Relaxed structures from a DFT study of interstitial Cl in amorphous In-Ga oxide (In:Ga = 1:5)

They can include metastable forms and reference structures, such as a clean host or a free molecule. Learned potentials proposed many of the starting structures, and made any amorphous part.

A periodic cell (ClGa60In12O108, charge -1), relaxed in r2SCAN:
181
Lattice="12.9607 0 0 0 12.9607 0 0 0 12.9607" pbc="T T T"
In 7.526 5.573 0.013
O 4.962 11.787 0.132
O 0.079 2.324 0.198
O 3.512 4.916 0.231
Ga 5.493 0.885 0.341
Ga 12.023 3.89 0.458
O 10.559 9.871 0.492
Ga 4.571 6.355 0.771
O 0.67 5.023 0.877
O 7.818 10.726 0.875
Ga 3.082 12.245 0.866
Ga 8.54 12.688 0.936
O 10.798 6.89 1.013
Ga 11.468 11.897 1.016
O 5.286 2.82 1.078
O 7.928 7.402 1.125
O 3.44 7.735 1.111
Ga 9.372 2.949 1.163
O 7.904 4.06 1.338
O 5.582 9.31 1.343
O 1.018 8.044 1.367
In 12.058 8.649 1.414
O 2.609 10.488 1.558
Ga 6.124 11.152 1.581
O 4.202 0.56 1.659
O 2.258 2.624 1.82
O 10.66 4.173 1.84
O 1.573 12.842 1.835
O 8.858 1.395 1.891
Ga 0.581 1.514 1.854
O 5.94 5.739 1.88
O 12.557 10.662 1.895
O 6.83 12.936 1.855
O 11.918 0.52 2.096
O 9.889 11.838 2.18
Ga 6.227 3.909 2.313
Ga 1.493 4.217 2.288
Ga 4.039 9.503 2.291
In 9.312 9.816 2.295
Ga 3.876 2.204 2.486
Ga 10.266 5.897 2.454
Ga 1.132 11.229 2.648
Ga 2.019 7.36 2.765
O 0.057 3.177 2.851
Ga 7.26 7.236 2.865
O 2.51 5.556 3.03
O 4.929 11.106 3.03
O 10.921 8.594 3.22
Ga 7.526 1.028 3.302
O 4.564 3.753 3.41
O 7.723 9.068 3.352
O 8.747 6.181 3.546
O 3.345 8.45 3.586
O 6.909 2.778 3.705
O 11.575 5.812 3.741
In 10.802 0.126 3.785
O 3.827 1.277 4.129
O 0.774 7.492 4.129
O 5.982 7.223 4.22
Ga 4.639 12.54 4.182
In 11.746 3.728 4.328
O 8.904 0.646 4.413
O 0.955 10.943 4.431
Ga 3.66 4.997 4.454
Ga 11.8 7.516 4.522
Cl 0.943 0.993 4.593
O 6.321 0.213 4.688
O 9.791 3.882 5
Ga 7.145 9.421 5.072
O 10.933 11.417 5.121
O 11.259 1.661 5.243
Ga 6.069 3.083 5.344
Ga 9.424 5.631 5.28
Ga 4.137 8.204 5.254
O 2.543 3.855 5.517
Ga 12.466 10.442 5.481
O 3.719 11.784 5.527
O 5.478 4.861 5.616
O 3.482 6.454 5.593
Ga 3.13 2.084 5.653
O 5.406 9.49 5.683
O 7.98 10.93 5.66
Ga 6.655 6.548 5.782
Ga 1.37 7.81 5.875
O 12.498 8.653 5.937
In 9.241 1.976 5.996
O 10.626 6.843 5.962
O 7.902 7.996 5.986
O 12.756 3.763 6.2
In 1.829 12.21 6.208
Ga 7.104 12.481 6.216
O 2.744 8.899 6.34
O 4.83 2.288 6.48
O 8.017 5.519 6.522
Ga 9.666 11.466 6.538
O 7.423 2.783 6.625
O 0.676 6.358 6.801
Ga 12.044 2.214 6.872
Ga 1.353 4.61 6.922
O 8.678 0.077 6.992
O 2.45 1.118 7.022
O 0.267 11.073 7.044
Ga 4.486 5.555 7.169
O 5.558 7.061 7.21
In 4.344 10.629 7.186
O 9.885 9.675 7.272
Ga 8.767 8.28 7.547
O 5.897 12.144 7.595
O 10.4 2.485 7.691
In 11.792 7.069 7.706
Ga 7.519 4.235 7.755
O 12.934 0.997 7.891
O 2.969 5.097 8.01
O 10.863 11.803 8.028
O 2.636 11.389 8.092
Ga 5.031 2.588 8.304
O 5.728 4.344 8.312
O 1.067 3.555 8.547
Ga 1.19 10.34 8.505
Ga 1.64 1.715 8.568
O 9.707 7.112 8.641
O 7.476 9.048 8.685
Ga 5.924 7.979 8.804
O 12.211 8.88 8.807
Ga 10.899 10.124 8.763
O 4.741 9.463 8.866
Ga 12.144 12.706 8.943
O 8.765 4.29 9.129
O 3.445 2.39 9.205
O 1.792 8.769 9.282
Ga 6.17 12.735 9.315
O 6.212 1.648 9.4
Ga 10.001 2.812 9.436
O 12.516 6.143 9.458
Ga 2.726 4.128 9.586
O 6.96 6.468 9.671
Ga 8.744 6.068 9.801
O 4.483 7.091 9.754
O 0.195 11.36 9.799
Ga 3.473 8.611 9.948
O 7.76 11.979 9.986
O 10.957 0.434 10.165
O 1.522 0.901 10.197
O 11.664 3.004 10.167
Ga 12.727 4.48 10.21
Ga 7.85 10.063 10.213
O 9.909 10.453 10.305
O 4.612 12.354 10.295
O 8.767 1.793 10.364
In 0.25 7.953 10.503
Ga 5.486 5.746 10.574
O 4.176 4.481 10.719
Ga 9.232 12.909 10.708
Ga 3.193 0.619 10.848
Ga 7.098 2.291 11.001
O 1.482 4.365 10.965
O 6.233 9.945 11.201
O 8.465 8.699 11.444
O 11.354 7.963 11.518
Ga 4.679 10.893 11.477
O 6.477 3.954 11.644
O 9.121 5.829 11.595
O 3.514 9.437 11.625
Ga 0.789 11.426 11.601
O 1.805 7.121 11.742
In 11.738 1.374 11.847
Ga 10.15 9.332 11.765
O 11.972 5.06 11.926
O 4.194 1.703 11.993
O 0.738 9.623 12.027
O 2.491 12.17 12.033
Ga 10.775 6.37 12.215
O 6.99 0.99 12.281
Ga 4.564 3.515 12.318
O 5.796 6.647 12.28
Ga 1.816 5.413 12.441
O 12.436 12.38 12.463
O 9.692 12.696 12.484
O 10.446 2.806 12.674
In 6.907 8.768 12.822
Ga 2.154 8.647 12.868

A periodic cell (ClGa60In12O108, charge -1), relaxed in HSE06:
181
Lattice="12.9607 0 0 0 12.9607 0 0 0 12.9607" pbc="T T T"
In 7.509 5.569 0.017
O 4.957 11.795 0.135
O 0.017 2.289 0.212
O 3.504 4.922 0.206
Ga 5.479 0.903 0.324
Ga 12.001 3.878 0.429
O 10.581 9.862 0.513
O 0.66 4.992 0.846
Ga 4.564 6.351 0.765
O 7.833 10.739 0.908
Ga 3.075 12.251 0.877
O 10.808 6.891 1.011
Ga 8.562 12.683 0.955
O 5.265 2.819 1.059
O 7.911 7.386 1.127
O 3.448 7.745 1.091
Ga 11.52 11.873 1.081
Ga 9.353 2.957 1.164
O 7.883 4.053 1.326
O 5.587 9.34 1.338
O 1.024 8.032 1.364
In 12.07 8.635 1.43
O 4.197 0.568 1.642
O 2.624 10.512 1.6
Ga 6.127 11.178 1.578
O 2.237 2.621 1.822
O 10.655 4.178 1.81
O 1.565 12.845 1.842
O 6.841 12.952 1.846
O 8.869 1.397 1.894
Ga 0.571 1.516 1.868
O 5.922 5.72 1.86
O 12.591 10.632 1.933
O 11.934 0.494 2.145
O 9.915 11.836 2.187
Ga 6.199 3.904 2.296
Ga 1.472 4.216 2.273
Ga 4.052 9.516 2.292
In 9.333 9.825 2.307
Ga 3.858 2.2 2.476
Ga 10.301 5.891 2.45
Ga 1.155 11.239 2.677
Ga 2.018 7.366 2.771
O 0.05 3.179 2.864
Ga 7.312 7.237 2.88
O 2.477 5.555 3.026
O 4.947 11.12 3.033
O 10.926 8.585 3.215
Ga 7.531 1.038 3.298
O 4.535 3.755 3.379
O 7.767 9.063 3.365
O 8.788 6.178 3.541
O 3.364 8.439 3.569
O 6.879 2.773 3.688
O 11.597 5.808 3.742
In 10.804 0.131 3.815
O 3.835 1.272 4.12
O 0.773 7.514 4.13
O 6.032 7.214 4.207
Ga 4.658 12.546 4.19
O 8.914 0.672 4.408
In 11.77 3.732 4.351
Ga 3.646 4.988 4.435
Ga 11.8 7.518 4.524
O 0.964 10.971 4.455
Cl 0.964 1.005 4.599
O 6.34 0.208 4.69
O 9.819 3.879 5
Ga 7.151 9.407 5.075
O 10.941 11.42 5.136
O 11.274 1.656 5.258
Ga 6.082 3.081 5.342
Ga 9.439 5.625 5.276
Ga 4.114 8.205 5.255
O 2.553 3.856 5.525
Ga 12.48 10.461 5.502
O 3.736 11.78 5.526
Ga 3.136 2.084 5.643
O 5.484 4.849 5.595
O 3.512 6.445 5.57
O 5.404 9.468 5.676
O 7.98 10.919 5.667
Ga 6.657 6.545 5.78
Ga 1.339 7.827 5.881
O 12.489 8.67 5.927
In 9.259 1.978 5.998
O 10.647 6.827 5.962
O 7.897 7.997 6.011
O 12.766 3.758 6.206
In 1.853 12.215 6.206
Ga 7.12 12.475 6.215
O 2.73 8.887 6.331
O 4.84 2.277 6.461
O 8.02 5.506 6.492
Ga 9.674 11.456 6.549
O 7.442 2.782 6.608
O 0.664 6.364 6.797
Ga 12.051 2.216 6.886
Ga 1.356 4.619 6.922
O 8.697 0.069 6.976
O 2.448 1.121 7.009
Ga 4.489 5.536 7.141
O 0.299 11.084 7.054
O 5.564 7.038 7.212
In 4.37 10.635 7.175
O 9.869 9.68 7.296
Ga 8.757 8.287 7.57
O 5.913 12.137 7.594
O 10.401 2.489 7.69
Ga 7.521 4.236 7.734
In 11.781 7.054 7.716
O 12.933 1.009 7.915
O 2.968 5.124 7.998
O 10.89 11.788 8.03
O 2.669 11.393 8.077
Ga 5.032 2.585 8.282
O 5.732 4.329 8.272
O 1.073 3.559 8.534
Ga 1.218 10.383 8.521
Ga 1.658 1.723 8.561
O 9.687 7.093 8.635
O 7.473 9.031 8.72
Ga 5.916 7.968 8.798
O 12.186 8.853 8.811
O 4.744 9.458 8.841
Ga 10.9 10.117 8.774
Ga 12.138 12.717 8.959
O 8.758 4.296 9.112
O 3.446 2.429 9.165
O 1.782 8.802 9.291
Ga 6.158 12.726 9.318
O 6.192 1.635 9.387
Ga 9.995 2.826 9.43
O 12.513 6.138 9.455
Ga 2.726 4.145 9.565
O 6.942 6.456 9.671
Ga 8.723 6.06 9.803
O 4.478 7.117 9.767
O 0.201 11.373 9.812
Ga 3.471 8.636 9.932
O 7.749 11.971 9.985
O 10.938 0.426 10.177
O 1.561 0.887 10.17
O 11.644 3.011 10.17
Ga 12.714 4.475 10.21
Ga 7.855 10.057 10.235
O 8.744 1.809 10.336
O 9.907 10.432 10.309
O 4.612 12.335 10.309
In 0.242 7.952 10.491
Ga 5.466 5.773 10.589
O 4.172 4.496 10.705
Ga 9.192 12.937 10.699
Ga 3.192 0.589 10.866
O 1.476 4.371 10.942
Ga 7.074 2.297 10.981
O 6.242 9.939 11.225
O 11.353 7.963 11.516
O 8.472 8.725 11.488
Ga 4.693 10.881 11.496
O 6.46 3.949 11.638
O 9.102 5.846 11.599
O 3.506 9.448 11.612
Ga 0.776 11.418 11.621
O 1.779 7.112 11.732
Ga 10.164 9.339 11.782
In 11.648 1.328 11.898
O 11.945 5.057 11.917
O 4.18 1.708 11.977
O 0.743 9.615 12.03
O 2.467 12.173 12.056
Ga 10.763 6.377 12.212
O 6.959 0.999 12.251
Ga 4.557 3.52 12.297
O 5.796 6.646 12.285
Ga 1.808 5.403 12.423
O 12.407 12.351 12.488
O 9.657 12.742 12.467
O 10.407 2.809 12.665
In 6.919 8.776 12.848
Ga 2.152 8.62 12.85

A periodic cell (Ga60In12O108), relaxed in r2SCAN:
180
Lattice="12.9607 0 0 0 12.9607 0 0 0 12.9607" pbc="T T T"
O 4.936 11.81 0.139
O 12.899 2.274 0.235
Ga 5.474 0.948 0.323
O 3.281 4.987 0.252
Ga 11.961 3.887 0.427
O 10.611 9.859 0.521
Ga 4.519 6.3 0.765
O 7.874 10.78 0.917
Ga 3.118 12.26 0.905
O 5.205 2.881 0.97
O 0.556 4.961 0.999
O 10.822 6.787 0.986
Ga 8.612 12.646 0.994
O 7.893 7.317 1.124
O 3.469 7.758 1.114
Ga 9.362 2.949 1.243
Ga 11.577 11.81 1.159
O 7.883 4.035 1.328
O 1.034 7.925 1.348
O 5.599 9.366 1.309
In 12.09 8.583 1.389
O 2.351 2.673 1.54
Ga 6.157 11.187 1.564
O 2.641 10.56 1.693
O 6.864 0.034 1.806
O 4.29 0.551 1.752
Ga 0.581 1.517 1.824
O 5.824 5.669 1.925
O 1.643 12.926 1.921
O 8.963 1.36 1.959
O 10.749 4.048 1.991
O 12.662 10.572 2
O 12.015 0.44 2.219
O 9.958 11.797 2.212
Ga 6.175 3.874 2.254
Ga 1.573 4.18 2.285
Ga 4.082 9.507 2.302
In 9.318 9.768 2.289
Ga 3.757 2.123 2.547
Ga 10.336 5.85 2.47
Ga 1.177 11.31 2.727
Ga 2.054 7.342 2.78
Ga 7.298 7.178 2.881
O 2.583 5.535 3.03
O 0.395 2.971 3.108
O 5.008 11.102 3.061
O 10.915 8.515 3.164
Ga 7.527 1.043 3.292
O 7.74 9.023 3.355
O 4.517 3.567 3.514
O 8.801 6.13 3.534
O 6.923 2.801 3.642
O 3.36 8.461 3.59
O 11.663 5.783 3.738
In 10.771 0.106 3.826
O 3.411 1.129 4.127
O 0.803 7.511 4.132
O 6.003 7.182 4.203
Ga 4.59 12.544 4.169
In 11.813 3.686 4.28
O 8.873 0.642 4.452
Ga 3.696 5.006 4.483
Ga 11.816 7.514 4.507
O 0.828 11.378 4.523
O 6.238 0.316 4.678
O 9.861 3.837 5.007
Ga 7.132 9.422 5.06
O 11.413 1.603 5.21
O 10.872 11.417 5.173
Ga 6.035 3.072 5.272
Ga 9.449 5.587 5.271
Ga 4.089 8.229 5.281
Ga 3.114 2.163 5.634
O 2.538 3.916 5.555
O 5.414 4.841 5.601
O 3.468 6.484 5.624
Ga 12.434 10.533 5.57
O 7.91 10.968 5.641
O 3.764 11.762 5.568
O 5.398 9.456 5.708
Ga 6.646 6.564 5.787
O 10.645 6.826 5.929
Ga 1.331 7.851 5.896
O 12.49 8.726 5.875
In 9.254 1.98 5.996
O 7.885 8.008 5.999
O 12.774 3.759 6.195
Ga 7.048 12.527 6.204
O 2.693 8.97 6.331
In 1.891 12.175 6.26
O 4.802 2.214 6.412
O 7.997 5.485 6.451
O 7.384 2.769 6.568
Ga 9.597 11.472 6.58
O 2.023 1.238 6.724
O 0.644 6.397 6.815
Ga 12.06 2.215 6.876
O 8.628 0.091 7.012
Ga 1.321 4.65 6.951
O 0.305 11.085 7.121
Ga 4.444 5.57 7.19
O 5.567 7.028 7.239
In 4.388 10.589 7.245
O 9.818 9.693 7.294
Ga 8.707 8.298 7.579
O 5.87 12.156 7.614
O 10.404 2.474 7.66
Ga 7.494 4.223 7.702
In 11.733 7.03 7.717
O 12.85 1.018 7.988
O 10.859 11.783 8.044
O 2.929 5.134 8.063
O 2.691 11.437 8.141
Ga 5.024 2.57 8.235
O 5.702 4.326 8.289
Ga 1.585 1.724 8.524
O 0.994 3.584 8.581
O 9.674 7.105 8.615
Ga 1.244 10.385 8.579
O 7.431 9.039 8.731
O 12.159 8.845 8.791
Ga 10.86 10.102 8.778
Ga 5.917 7.894 8.872
O 4.698 9.349 8.894
O 3.366 2.412 8.979
O 8.783 4.295 9.024
Ga 12.108 12.685 9.009
O 1.788 8.778 9.312
Ga 6.126 12.738 9.347
O 6.141 1.648 9.379
Ga 9.984 2.822 9.399
O 12.478 6.102 9.456
Ga 2.755 4.112 9.615
O 6.96 6.457 9.686
Ga 8.736 6.028 9.773
O 4.476 6.948 9.821
O 0.176 11.332 9.864
Ga 3.459 8.478 9.99
O 7.701 11.957 10.014
O 1.542 0.842 10.116
Ga 12.761 4.396 10.12
O 10.9 0.398 10.205
O 11.591 3.006 10.217
O 8.715 1.811 10.279
Ga 7.832 10.039 10.26
O 9.873 10.418 10.326
O 4.579 12.292 10.326
In 0.209 7.946 10.466
Ga 5.553 5.553 10.61
Ga 9.131 12.952 10.68
O 4.213 4.256 10.818
Ga 3.116 0.462 10.876
Ga 7.07 2.409 10.922
O 1.49 4.296 10.992
O 6.208 9.898 11.234
O 6.78 4.171 11.37
O 9.192 5.827 11.545
O 11.361 7.974 11.542
O 8.445 8.694 11.516
Ga 4.663 10.833 11.517
O 3.495 9.374 11.643
O 1.735 7.093 11.706
Ga 0.72 11.367 11.679
Ga 10.133 9.321 11.802
O 12.113 5.087 11.921
In 11.497 1.305 11.965
O 3.963 1.595 12.079
O 0.702 9.574 12.1
O 2.42 12.101 12.103
O 6.878 1.106 12.173
Ga 10.828 6.342 12.161
O 5.773 6.587 12.309
Ga 4.007 3.398 12.508
Ga 1.545 5.431 12.457
O 9.628 12.865 12.461
O 12.383 12.34 12.55
O 10.354 2.936 12.682
In 6.809 8.613 12.795
In 7.577 5.512 12.9
Ga 2.145 8.574 12.857

A periodic cell (Ga60In12O108), relaxed in HSE06:
180
Lattice="12.9607 0 0 0 12.9607 0 0 0 12.9607" pbc="T T T"
O 4.927 11.814 0.143
O 12.864 2.253 0.242
O 3.277 4.971 0.226
Ga 5.469 0.969 0.316
Ga 11.943 3.875 0.4
O 10.62 9.847 0.542
Ga 4.501 6.287 0.764
O 5.203 2.881 0.932
Ga 3.111 12.269 0.912
O 0.55 4.945 0.961
O 10.835 6.812 0.988
O 7.889 10.821 0.967
Ga 8.618 12.657 1.009
O 7.861 7.292 1.122
O 3.472 7.762 1.087
Ga 9.348 2.956 1.233
Ga 11.606 11.818 1.197
O 7.86 4.02 1.323
O 5.608 9.389 1.302
O 1.037 7.938 1.356
In 12.099 8.59 1.413
O 2.309 2.661 1.573
Ga 6.158 11.212 1.559
O 4.276 0.567 1.728
O 2.652 10.583 1.722
O 6.852 0.067 1.801
Ga 0.572 1.527 1.833
O 10.732 4.069 1.942
O 5.788 5.639 1.904
O 1.638 12.934 1.931
O 8.961 1.367 1.958
O 12.682 10.572 2.017
Ga 6.14 3.861 2.242
O 9.984 11.811 2.223
O 12.032 0.432 2.26
Ga 1.543 4.188 2.274
Ga 4.092 9.521 2.296
In 9.339 9.8 2.301
Ga 10.369 5.85 2.46
Ga 3.723 2.107 2.553
Ga 1.189 11.323 2.745
Ga 2.05 7.349 2.785
Ga 7.363 7.197 2.897
O 2.553 5.537 3.023
O 0.357 2.996 3.1
O 5.016 11.116 3.056
O 10.927 8.527 3.173
Ga 7.527 1.052 3.291
O 7.79 9.028 3.371
O 4.482 3.566 3.471
O 8.846 6.138 3.53
O 6.883 2.79 3.636
O 3.381 8.449 3.568
O 11.68 5.78 3.736
In 10.777 0.112 3.849
O 3.434 1.115 4.138
O 0.802 7.521 4.134
O 6.06 7.17 4.186
Ga 4.613 12.536 4.188
In 11.827 3.7 4.312
O 8.884 0.669 4.442
Ga 3.687 4.991 4.46
Ga 11.816 7.516 4.509
O 0.846 11.384 4.539
O 6.262 0.293 4.688
O 9.879 3.84 5.007
Ga 7.144 9.41 5.067
O 11.414 1.606 5.224
O 10.888 11.426 5.188
Ga 6.054 3.072 5.285
Ga 9.462 5.588 5.266
Ga 4.069 8.231 5.275
Ga 3.126 2.155 5.64
O 2.548 3.907 5.557
O 5.412 4.824 5.575
O 3.499 6.472 5.595
Ga 12.45 10.546 5.583
O 3.78 11.747 5.575
O 5.4 9.432 5.701
O 7.918 10.954 5.654
Ga 6.651 6.566 5.785
O 10.668 6.81 5.931
Ga 1.304 7.859 5.899
O 12.489 8.739 5.866
In 9.266 1.982 5.995
O 7.884 8.009 6.026
O 12.785 3.749 6.203
Ga 7.068 12.514 6.212
O 2.682 8.952 6.316
In 1.916 12.165 6.266
O 4.817 2.205 6.405
O 7.997 5.473 6.421
O 7.405 2.771 6.563
Ga 9.612 11.464 6.59
O 2.033 1.221 6.72
O 0.635 6.398 6.811
Ga 12.058 2.215 6.888
Ga 1.326 4.655 6.95
O 8.65 0.084 6.996
O 0.334 11.086 7.126
Ga 4.449 5.551 7.155
O 5.574 7.002 7.238
In 4.417 10.589 7.241
O 9.805 9.697 7.32
Ga 8.699 8.304 7.605
O 5.892 12.141 7.623
O 10.4 2.479 7.656
Ga 7.501 4.229 7.69
In 11.724 7.021 7.726
O 12.851 1.025 7.999
O 2.933 5.152 8.044
O 2.718 11.422 8.13
O 10.884 11.767 8.05
Ga 5.03 2.568 8.226
O 5.708 4.314 8.253
Ga 1.596 1.729 8.514
O 1.004 3.587 8.569
O 9.66 7.087 8.612
Ga 1.261 10.407 8.595
O 12.142 8.827 8.794
O 7.429 9.021 8.768
Ga 10.858 10.096 8.794
O 3.366 2.442 8.943
Ga 5.91 7.879 8.866
O 4.699 9.337 8.868
O 8.777 4.299 9.021
Ga 12.107 12.694 9.019
O 1.779 8.794 9.323
O 6.13 1.638 9.374
Ga 9.978 2.83 9.394
O 12.48 6.104 9.45
Ga 6.122 12.73 9.358
Ga 2.746 4.124 9.589
O 6.95 6.444 9.682
Ga 8.724 6.021 9.783
O 4.477 6.969 9.836
O 0.186 11.346 9.873
Ga 3.458 8.496 9.977
O 7.696 11.952 10.027
O 1.576 0.834 10.09
Ga 12.746 4.402 10.119
O 10.892 0.391 10.217
O 11.582 3.014 10.2
O 8.704 1.817 10.263
Ga 7.828 10.035 10.286
O 9.868 10.396 10.335
O 4.578 12.278 10.336
In 0.198 7.944 10.46
Ga 5.545 5.567 10.614
Ga 9.112 0.009 10.686
O 4.206 4.273 10.791
Ga 3.118 0.446 10.887
Ga 7.06 2.409 10.91
O 1.48 4.31 10.966
O 6.2 9.887 11.251
O 6.759 4.165 11.371
O 11.346 7.973 11.525
Ga 4.666 10.828 11.534
O 9.165 5.847 11.561
O 8.434 8.728 11.568
O 3.482 9.385 11.631
O 1.706 7.089 11.707
Ga 0.712 11.363 11.693
Ga 10.134 9.322 11.823
O 12.068 5.078 11.909
In 11.464 1.278 11.987
O 6.857 1.105 12.149
O 3.959 1.605 12.059
O 0.703 9.573 12.1
O 2.402 12.112 12.119
Ga 10.811 6.354 12.169
O 5.766 6.58 12.311
Ga 1.554 5.419 12.439
Ga 4.035 3.406 12.467
O 9.607 12.88 12.46
O 12.368 12.328 12.566
O 10.336 2.91 12.673
Ga 2.138 8.559 12.844
In 6.778 8.58 12.797
In 7.553 5.493 12.91

A periodic cell (Ga60In12O108), relaxed in r2SCAN:
180
Lattice="12.9607 0 0 0 12.9607 0 0 0 12.9607" pbc="T T T"
In 7.505 5.531 0.017
O 12.905 2.264 0.234
O 3.463 4.911 0.188
O 4.942 11.78 0.155
Ga 5.487 0.882 0.343
Ga 11.979 3.882 0.408
O 10.598 9.852 0.516
Ga 4.537 6.317 0.773
O 0.627 4.947 0.919
O 7.846 10.728 0.896
Ga 3.093 12.241 0.921
O 10.795 6.795 1.001
Ga 8.579 12.649 0.973
O 5.257 2.804 1.059
O 7.904 7.356 1.145
O 3.448 7.736 1.115
Ga 11.547 11.814 1.14
Ga 9.375 2.938 1.234
O 5.58 9.33 1.342
O 7.919 4.049 1.368
O 1.019 7.953 1.354
In 12.07 8.577 1.4
O 2.295 2.629 1.622
Ga 6.143 11.152 1.595
O 4.258 0.526 1.732
O 2.611 10.534 1.68
Ga 0.586 1.514 1.834
O 6.86 12.937 1.849
O 8.92 1.358 1.942
O 5.885 5.658 1.867
O 1.618 12.897 1.938
O 10.757 4.055 1.961
O 12.619 10.572 2.001
O 11.994 0.443 2.209
O 9.926 11.801 2.201
Ga 6.21 3.864 2.295
Ga 1.539 4.166 2.289
Ga 4.054 9.504 2.314
In 9.317 9.773 2.299
Ga 3.806 2.161 2.485
Ga 10.313 5.834 2.471
Ga 1.145 11.285 2.723
Ga 2.03 7.334 2.774
Ga 7.311 7.211 2.899
O 2.565 5.529 3.002
O 0.32 2.994 3.094
O 4.97 11.095 3.07
O 10.9 8.522 3.181
Ga 7.527 1.028 3.305
O 7.731 9.05 3.373
O 4.543 3.614 3.491
O 8.789 6.135 3.548
O 3.336 8.448 3.592
O 6.94 2.788 3.683
In 10.774 0.096 3.827
O 11.627 5.781 3.754
O 3.467 1.171 4.098
O 0.779 7.503 4.128
O 5.995 7.167 4.192
Ga 4.576 12.561 4.157
In 11.782 3.682 4.296
O 8.881 0.634 4.454
Ga 3.686 5.004 4.459
Ga 11.794 7.509 4.516
O 0.801 11.356 4.521
O 6.239 0.299 4.679
O 9.833 3.831 5.008
Ga 7.119 9.425 5.078
O 11.397 1.591 5.239
O 10.849 11.401 5.169
Ga 6.045 3.069 5.301
Ga 9.44 5.585 5.281
Ga 4.077 8.219 5.28
O 2.526 3.906 5.519
O 3.724 11.782 5.546
Ga 3.122 2.159 5.617
O 5.426 4.84 5.6
O 3.466 6.471 5.601
Ga 12.409 10.517 5.568
O 5.378 9.459 5.699
O 7.9 10.961 5.669
Ga 6.636 6.544 5.78
O 10.622 6.83 5.95
Ga 1.317 7.845 5.888
O 12.476 8.713 5.884
In 9.253 1.967 6.006
O 7.868 7.997 5.995
O 12.749 3.762 6.198
In 1.85 12.182 6.249
Ga 7.043 12.531 6.207
O 2.683 8.956 6.329
O 4.8 2.214 6.423
O 7.997 5.486 6.477
O 7.39 2.757 6.594
Ga 9.585 11.462 6.584
O 2.015 1.242 6.704
O 0.629 6.388 6.8
Ga 12.047 2.224 6.903
Ga 1.313 4.64 6.924
O 8.623 0.089 7.018
O 0.271 11.083 7.117
Ga 4.445 5.553 7.173
O 5.549 7.032 7.223
In 4.359 10.618 7.21
O 9.816 9.673 7.294
Ga 8.716 8.266 7.565
O 5.849 12.171 7.601
O 10.384 2.496 7.679
Ga 7.492 4.217 7.719
In 11.736 7.028 7.724
O 12.848 1.005 7.987
O 2.911 5.135 8.015
O 10.838 11.774 8.046
O 2.659 11.443 8.12
Ga 5.026 2.57 8.25
O 5.697 4.321 8.262
Ga 1.59 1.705 8.518
O 0.995 3.563 8.553
O 9.658 7.078 8.632
Ga 1.215 10.392 8.573
O 7.438 9.017 8.72
Ga 5.894 7.936 8.831
O 12.15 8.834 8.812
Ga 10.854 10.091 8.777
O 4.706 9.421 8.874
O 3.368 2.401 8.982
Ga 12.089 12.68 9.003
O 8.721 4.272 9.103
O 1.765 8.792 9.309
Ga 6.121 12.72 9.337
O 6.138 1.634 9.405
Ga 9.965 2.811 9.428
O 12.486 6.102 9.454
Ga 2.695 4.107 9.558
O 6.917 6.431 9.684
Ga 8.701 6.035 9.798
O 4.447 7.05 9.781
O 0.17 11.347 9.863
Ga 3.446 8.575 9.967
O 7.704 11.945 9.992
O 1.57 0.85 10.126
O 10.887 0.4 10.199
O 11.596 2.984 10.203
Ga 12.72 4.412 10.162
Ga 7.833 10.027 10.244
O 8.704 1.794 10.322
O 9.871 10.423 10.325
O 4.582 12.294 10.328
In 0.214 7.918 10.489
Ga 5.456 5.694 10.6
O 4.17 4.382 10.674
Ga 9.136 12.919 10.694
Ga 3.158 0.527 10.892
Ga 7.051 2.311 10.984
O 1.464 4.301 10.962
O 6.216 9.896 11.227
O 11.339 7.945 11.539
O 8.455 8.675 11.49
Ga 4.678 10.844 11.518
O 6.449 3.971 11.645
O 9.097 5.797 11.585
O 3.485 9.409 11.643
O 1.765 7.068 11.724
Ga 0.744 11.381 11.671
Ga 10.139 9.317 11.793
O 12.004 5.063 11.908
In 11.521 1.291 11.958
O 4.143 1.658 12.002
O 0.712 9.577 12.076
O 2.43 12.156 12.112
O 6.946 0.997 12.242
Ga 10.755 6.334 12.184
Ga 4.486 3.479 12.324
O 5.772 6.629 12.292
Ga 1.734 5.363 12.439
O 12.393 12.332 12.545
O 9.647 12.798 12.468
O 10.354 2.889 12.675
In 6.87 8.697 12.833
Ga 2.138 8.567 12.856
